Relaxed structures: Fm-3m CdF2(110) on P2/c InTaO4(110)

2 cells of CdF2(110) on 1 of InTaO4(110), with [001] along [001]; the film is strained by −0.7% and −4.2% in the plane and +2.7% along its normal. The learned potential PET-MAD placed the film on the substrate, for up to three pairs of terminations. DFT then relaxed up to 6 Å on each side of the interface, with the rest of the substrate held and the rest of the film rigid, and the same atoms of each slab alone.

The interface (20 Cd, 40 F, 10 In, 40 O and 10 Ta atoms), relaxed in r2SCAN+rVV10:
120
Lattice="5.1621 0 0 -0.1122 7.5374 0 0 0 50.4" pbc="T T F"
O 1.35 1.103 6.598
O 1.809 4.595 6.656
In 1.598 6.629 7.236
Ta 1.328 2.865 7.32
O 4.77 3.23 7.74
O 3.45 7.229 7.868
O 2.208 2.599 8.945
O 0.575 6.267 9.044
Ta 4.053 7.185 9.603
In 4.051 3.436 9.667
O 4.887 1.384 9.85
O 3.115 5.309 9.876
O 2.501 0.034 10.649
O 0.684 3.963 10.716
In 1.487 1.865 10.928
Ta 1.463 5.675 10.91
O 4.991 6.632 11.447
O 3.254 2.865 11.613
O 2.209 5.548 12.64
O 0.518 1.784 12.798
Ta 4.04 2.767 13.331
In 3.984 6.556 13.314
O 4.79 4.492 13.523
O 3.099 0.878 13.555
O 2.4 3.117 14.393
O 0.596 7.04 14.425
Ta 1.459 1.229 14.617
In 1.403 4.977 14.634
O 4.981 2.212 15.15
O 3.177 5.985 15.308
O 2.209 1.113 16.35
O 0.406 4.886 16.508
In 3.984 2.121 17.023
Ta 3.928 5.87 17.04
O 4.79 0.058 17.232
O 2.987 3.981 17.265
O 0.596 2.606 18.134
O 2.287 6.22 18.102
In 1.403 0.543 18.343
Ta 1.347 4.332 18.327
O 4.868 5.315 18.859
O 3.177 1.551 19.017
O 2.116 4.217 20.051
O 0.402 0.45 20.215
Ta 3.934 1.432 20.746
In 3.886 5.23 20.731
O 4.688 3.154 20.932
O 2.882 7.075 20.999
O 2.3 1.772 21.824
O 0.495 5.7 21.827
In 1.328 3.638 22.016
Ta 1.228 7.426 22.053
O 4.866 0.885 22.577
O 3.108 4.626 22.724
O 1.861 7.312 23.809
O 0.469 3.637 23.905
In 3.796 0.665 24.394
Ta 3.994 4.37 24.358
O 3.199 2.638 24.749
O 4.403 6.234 24.693
F 2.565 4.797 25.913
Cd 1.088 6.461 25.874
F 0.068 1.015 25.99
Cd 1.518 2.677 26.143
F 5.062 4.265 26.296
F 2.681 0.526 26.361
F 2.796 2.695 28.048
F 0.215 6.456 27.977
Cd 4.081 0.726 28.145
F 0.241 2.557 28.209
Cd 4.056 4.528 28.246
F 2.791 6.317 28.298
F 0.215 0.667 30.101
F 2.83 0.789 30.084
Cd 1.49 2.598 30.095
F 0.189 4.53 30.09
Cd 1.464 6.394 30.087
F 2.769 4.447 30.158
Cd 4.121 0.722 32.047
F 0.231 2.613 32.046
F 2.792 2.6 32.047
Cd 4.064 4.49 32.047
F 0.175 6.382 32.046
F 2.736 6.368 32.047
F 0.238 0.715 33.999
F 2.84 0.729 33.998
Cd 1.512 2.606 33.999
F 0.182 4.484 33.999
F 2.784 4.497 33.998
Cd 1.455 6.375 33.999
F 0.231 2.613 35.95
F 0.175 6.382 35.95
Cd 4.121 0.722 35.952
F 2.792 2.6 35.951
Cd 4.064 4.49 35.952
F 2.736 6.368 35.951
F 0.238 0.715 37.904
F 2.84 0.729 37.902
Cd 1.512 2.606 37.904
F 0.182 4.484 37.904
F 2.784 4.497 37.902
Cd 1.455 6.375 37.904
Cd 4.12 0.72 39.823
Cd 4.064 4.488 39.823
F 0.234 2.61 39.85
F 2.786 2.598 39.852
F 0.178 6.379 39.85
F 2.73 6.366 39.852
F 0.252 0.714 41.755
F 2.825 0.729 41.759
F 0.196 4.482 41.755
F 2.769 4.497 41.759
Cd 1.509 2.605 41.872
Cd 1.453 6.374 41.872
Cd 4.124 0.723 43.608
Cd 4.068 4.492 43.608
F 0.186 2.615 43.788
F 2.84 2.598 43.786
F 0.13 6.383 43.788
F 2.784 6.367 43.786

The strained slab of Fm-3m CdF2(110) alone (20 Cd and 40 F atoms), relaxed in r2SCAN+rVV10:
60
Lattice="5.1621 0 0 -0.1122 7.5374 0 0 0 30.72" pbc="T T F"
F 0.309 0.705 6.561
F 2.818 0.715 6.562
F 0.253 4.473 6.561
F 2.762 4.484 6.562
Cd 1.535 2.594 6.732
Cd 1.479 6.363 6.732
Cd 4.144 0.709 8.475
Cd 4.088 4.478 8.475
F 0.242 2.602 8.574
F 2.828 2.585 8.575
F 0.186 6.37 8.575
F 2.773 6.354 8.575
F 0.258 0.702 10.478
F 2.869 0.716 10.478
Cd 1.535 2.593 10.512
F 0.202 4.471 10.477
F 2.812 4.484 10.477
Cd 1.479 6.362 10.512
Cd 4.144 0.709 12.431
F 0.255 2.6 12.429
F 2.815 2.587 12.431
Cd 4.088 4.477 12.431
F 0.199 6.369 12.429
F 2.759 6.355 12.431
F 0.262 0.702 14.383
F 2.864 0.716 14.382
Cd 1.535 2.593 14.383
F 0.206 4.471 14.383
F 2.808 4.485 14.382
Cd 1.479 6.362 14.383
Cd 4.144 0.709 16.335
F 0.255 2.6 16.334
F 2.815 2.587 16.335
Cd 4.088 4.477 16.335
F 0.199 6.369 16.334
F 2.759 6.355 16.335
F 0.262 0.702 18.287
F 2.864 0.716 18.286
Cd 1.535 2.593 18.288
F 0.206 4.471 18.287
F 2.808 4.485 18.286
Cd 1.479 6.362 18.288
Cd 4.144 0.707 20.207
F 0.258 2.597 20.234
F 2.81 2.585 20.236
Cd 4.088 4.475 20.207
F 0.202 6.366 20.234
F 2.754 6.353 20.236
F 0.276 0.701 22.139
F 2.849 0.716 22.143
F 0.219 4.47 22.139
F 2.793 4.484 22.143
Cd 1.533 2.592 22.256
Cd 1.477 6.361 22.256
Cd 4.148 0.71 23.992
Cd 4.091 4.479 23.992
F 0.209 2.602 24.172
F 2.863 2.585 24.17
F 0.153 6.371 24.172
F 2.807 6.354 24.17
